Relaxed surfaces of Ni3Br6W4S8 (P312)

Miller indices refer to the conventional cell with roughly a = 6.3 Å, c = 12.7 Å. A slab's termination, or an adsorbate's site, needn't be the most stable one. Unless it was free, the lattice is the bulk crystal's, which may come from another functional.

A (0001) slab (6 Br, 3 Ni, 8 S and 4 W atoms, net moment 6 μB), relaxed in r2SCAN+rVV10 with the first 7 atoms held:
21
Lattice="6.3285 0 0 -3.1643 5.4807 0 0 0 24.1536" pbc="T T F"
S -0.004 1.827 10.502
S 3.164 1.827 10.508
S -1.58 4.57 10.502
S 1.584 4.564 10.502
Br 4.216 0.005 13.955
Br 1.061 1.827 13.955
Br 4.216 3.648 13.955
S -0.002 1.827 7.374
S 3.164 1.827 7.375
S -1.581 4.568 7.374
S 1.583 4.566 7.374
W 0 0 8.938
W 3.166 0.001 8.939
W -1.583 2.742 8.939
W 1.582 2.738 8.939
Ni 0 0 15.368
Ni 3.164 1.827 15.373
Ni 0 3.654 15.369
Br -1.052 1.827 16.785
Br 2.108 3.656 16.785
Br -1.056 5.478 16.785

A (2-1-14) slab (30 Br, 15 Ni, 40 S and 20 W atoms, net moment 34 μB), relaxed in r2SCAN+rVV10 with the first 27 atoms held:
105
Lattice="10.9613 0 0 0 18.0444 0 0 0 26.0148" pbc="T T F"
S 1.827 1.261 11.846
S 7.308 1.262 11.853
S 1.827 14.851 11.907
S 7.308 14.852 11.914
W 2.74 17.078 11.881
W 8.22 17.079 11.879
Br 0.005 5.201 12.765
Br 3.648 5.201 12.765
Br 7.308 5.195 12.771
S 4.564 0.147 12.977
S 10.051 0.147 12.978
Ni 1.827 6.947 13.007
Ni 5.481 6.947 13.007
Ni 9.134 6.947 13.007
S 4.564 13.746 13.038
S 10.051 13.747 13.037
W 0.001 15.969 13.007
W 5.481 15.969 13.007
Br 3.648 8.693 13.25
Br 7.308 8.699 13.243
Br 0.005 8.692 13.25
W 2.74 14.86 14.134
W 8.22 14.858 14.136
S 1.827 17.087 14.108
S 7.308 17.086 14.101
S 1.827 12.633 14.169
S 7.308 12.631 14.162
S 4.959 3.997 6.92
S 10.165 3.799 7.164
S 1.85 1.247 7.313
S 7.195 1.296 7.393
W 2.963 3.229 7.688
Br 3.658 9.67 8.255
Br 7.307 9.676 8.253
Br 10.956 9.672 8.256
S 4.564 0.119 8.524
S 10.029 0.264 8.465
W 5.437 2.346 8.535
W 0.13 2.427 8.496
Br 3.649 13.044 8.543
Br 7.307 13.053 8.524
Br 0.004 13.046 8.552
Ni 1.826 11.415 8.66
Ni 5.484 11.422 8.671
Ni 9.131 11.423 8.672
W 8.16 1.299 9.598
S 7.194 3.506 9.56
W 2.746 1.233 9.65
S 1.861 3.585 9.678
S 1.811 17.067 9.654
S 7.32 17.09 9.65
Br 1.827 7.416 10.499
Br 5.476 7.401 10.503
Br 9.139 7.403 10.503
S 10.017 2.439 10.647
W 0.001 0.174 10.736
W 5.487 0.132 10.762
S 4.569 2.363 10.755
Ni 7.309 9.145 10.763
Ni 3.658 9.158 10.764
Ni 10.956 9.159 10.766
S 4.569 15.956 10.783
S 10.052 15.988 10.77
Br 1.828 10.909 11.05
Br 5.491 10.894 11.064
Br 9.122 10.896 11.065
Br 9.122 2.997 14.95
Br 1.828 2.985 14.964
Br 5.491 2.999 14.951
Ni 10.956 4.735 15.249
S 10.052 15.95 15.245
S 4.569 15.982 15.232
Ni 3.658 4.735 15.251
Ni 7.309 4.748 15.252
S 4.569 11.53 15.26
W 0.001 13.72 15.279
W 5.487 13.762 15.253
S 10.017 11.454 15.368
Br 1.827 6.477 15.516
Br 5.476 6.493 15.512
Br 9.139 6.491 15.512
S 1.861 10.308 16.336
W 8.16 12.594 16.417
W 2.746 12.661 16.365
S 7.32 14.848 16.364
S 1.811 14.871 16.361
S 7.194 10.387 16.454
Ni 5.484 2.471 17.344
Ni 9.131 2.47 17.343
Ni 1.826 2.479 17.355
Br 0.004 0.848 17.463
Br 3.649 0.85 17.471
Br 7.307 0.84 17.491
W 0.13 11.467 17.519
W 5.437 11.547 17.479
S 10.029 13.63 17.55
S 4.564 13.775 17.49
Br 3.658 4.224 17.76
Br 7.307 4.218 17.762
Br 10.956 4.221 17.759
W 2.963 10.665 18.327
S 7.195 12.597 18.621
S 1.85 12.647 18.702
S 10.165 10.094 18.85
S 4.959 9.896 19.094

A (10-13) slab (24 Br, 12 Ni, 32 S and 16 W atoms, net moment 23.4 μB), relaxed in r2SCAN+rVV10 with the first 29 atoms held:
84
Lattice="6.3285 0 0 3.1643 20.8743 0 0 0 27.8021" pbc="T T F"
W 1.581 1.803 11.881
W 4.747 1.803 11.881
Br 4.216 9.926 11.895
Ni 3.164 12.241 11.88
Br 8.432 14.551 11.869
S 1.584 4.208 11.984
S 4.748 4.202 11.988
S 4.744 18.839 12.898
S 7.909 18.834 12.902
Br 7.389 8.491 13.017
Ni 6.329 10.802 13.006
Br 5.277 13.116 12.991
W 3.164 20.52 13.568
W 6.329 20.519 13.569
S 3.16 2.047 13.674
S 6.329 2.05 13.679
Br 4.216 7.056 14.14
Ni 3.164 9.363 14.131
Br 2.112 11.669 14.123
S 3.168 16.679 14.588
S 6.329 16.675 14.584
Br 5.268 10.234 15.245
Br 1.052 5.609 15.272
Ni 6.329 7.924 15.257
W 4.747 18.36 15.257
W 7.91 18.36 15.257
S 4.748 20.76 15.365
S 7.913 20.765 15.361
Br 2.113 8.799 16.368
Br 7.561 17.281 6.337
S 1.534 7.84 7.325
S 4.769 7.836 7.313
Br 4.292 15.595 7.371
Ni 3.178 17.74 7.589
S 6.323 4.474 7.765
S 3.156 4.568 7.796
Br 5.106 18.852 8.383
Br 7.408 14.266 8.514
Ni 6.339 16.624 8.464
W 1.488 6.125 8.58
W 4.824 6.123 8.571
S 1.588 2.291 9.518
S 4.74 2.29 9.518
Br 4.223 12.782 9.642
Ni 3.174 15.088 9.64
Br 8.397 17.428 9.717
W 3.164 3.972 10.199
W 6.326 3.963 10.2
S 3.159 6.45 10.285
S 6.312 6.445 10.376
Ni 6.333 13.677 10.736
Br 5.268 15.972 10.731
Br 7.387 11.357 10.765
S 3.166 0.12 11.211
S 6.328 0.119 11.207
S 4.747 14.511 16.231
S 7.912 14.521 16.246
Br 4.246 4.188 16.426
Ni 3.165 6.479 16.391
W 3.167 16.186 16.941
W 6.329 16.185 16.939
S 3.165 18.593 17.057
S 6.329 18.591 17.058
Br 1.109 2.766 17.421
Ni 6.328 5.089 17.506
Br 5.27 7.394 17.495
S 3.141 12.28 17.838
S 6.38 12.285 17.845
Br 2.096 5.922 18.626
W 4.755 13.975 18.562
W 7.922 14.005 18.599
Ni 3.162 3.561 18.689
S 4.75 16.384 18.74
S 7.914 16.406 18.746
Br 4.383 1.325 18.807
Ni 6.321 2.453 19.552
Br 5.205 4.597 19.783
W 3.177 11.901 20.104
W 6.337 11.901 20.108
S 4.757 10.214 20.183
S 3.208 14.181 20.43
S 6.305 14.182 20.429
Br 1.931 2.922 20.815
S 7.923 11.299 21.679

A (10-12) slab (18 Br, 9 Ni, 24 S and 12 W atoms, net moment 17.1 μB), relaxed in r2SCAN+rVV10 with the first 23 atoms held:
63
Lattice="6.3285 0 0 0 16.8982 0 0 0 27.2587" pbc="T T F"
S 1.584 1.934 11.546
S 4.749 1.938 11.541
S 0.004 14.678 11.601
S 3.164 14.673 11.598
Br 4.225 6.342 11.698
W 1.583 16.459 11.921
W 4.745 16.459 11.921
Br 5.277 9.676 12.147
Ni 0 7.418 12.615
Br 1.051 5.16 13.084
Br 2.103 8.495 13.532
S 3.164 0.163 13.633
S 6.325 0.159 13.629
S 1.581 12.898 13.69
S 4.744 12.902 13.685
Ni 3.164 6.233 14.006
W 0 14.682 14.006
W 3.164 14.683 14.005
Br 4.216 3.968 14.483
Br 5.277 7.313 14.919
Ni 0 5.048 15.396
S 1.584 15.281 15.712
S 4.748 15.277 15.718
S 1.554 4.503 6.169
S 0.012 1.34 7.366
S 3.143 1.351 7.365
Br 1.223 9.999 7.619
W 1.564 3.104 7.779
W 4.75 2.995 7.946
Br 2.354 13.291 8.172
Ni 3.114 11.122 8.68
Br 4.23 8.812 8.903
Br 5.219 12.049 9.39
S 0.031 3.795 9.479
S 3.116 3.787 9.463
S 1.579 16.457 9.513
S 4.745 16.462 9.506
W 3.145 1.349 9.83
W 0.015 1.352 9.832
Ni 0.02 9.881 9.791
Br 1.063 7.534 10.313
Br 2.089 10.879 10.893
Ni 3.167 8.63 11.21
Br 1.074 2.774 15.766
S 3.176 11.109 15.769
S 6.327 11.105 15.764
W 1.585 12.914 16.077
W 4.751 12.89 16.101
Br 2.114 6.101 16.32
Ni 3.169 3.858 16.752
Br 4.192 1.511 17.104
Br 5.28 4.817 17.736
S 1.581 9.357 17.785
S 3.173 13.476 17.82
S 6.326 13.476 17.819
Ni 0.079 2.562 17.99
W 0.061 11.119 18.14
W 3.103 11.116 18.141
Ni 2.281 1.367 18.493
Br 2.12 3.701 19.065
S 4.747 10.024 19.33
Br 0.375 0.613 19.518
S 1.582 11.701 19.84
